Relaxed surfaces of Sc2NbN3 (P-3m1)

Miller indices refer to the conventional cell with roughly a = 3.2 Å, c = 7.7 Å. A slab's termination, or an adsorbate's site, needn't be the most stable one. Unless it was free, the lattice is the bulk crystal's, which may come from another functional.

A (10-12) slab (15 N, 5 Nb and 10 Sc atoms), relaxed in r2SCAN:
30
Lattice="3.1422 0 0 0 9.4617 0 0 0 23.8255" pbc="T T F"
N 0 6.313 7.371
Sc 1.571 1.55 7.486
N 0 3.115 7.458
Sc 1.571 4.729 7.495
N 0 9.346 7.476
Nb 1.571 7.798 7.69
N 1.571 1.59 9.642
Sc 0 0.031 9.727
Sc 0 3.175 9.661
N 1.571 4.742 9.678
Nb 0 6.335 9.671
N 1.571 7.918 9.73
N 0 0.035 11.913
Sc 1.571 1.642 11.934
N 0 3.225 11.882
Nb 1.571 4.766 11.913
N 0 6.307 11.944
Sc 1.571 7.89 11.892
Sc 0 0.04 14.098
N 1.571 1.613 14.096
N 1.571 4.79 14.147
Nb 0 3.197 14.154
Sc 0 6.357 14.164
N 1.571 7.942 14.183
Nb 1.571 1.734 16.136
N 0 0.186 16.349
Sc 1.571 4.803 16.33
Sc 1.571 7.982 16.34
N 0 6.417 16.368
N 0 3.219 16.455
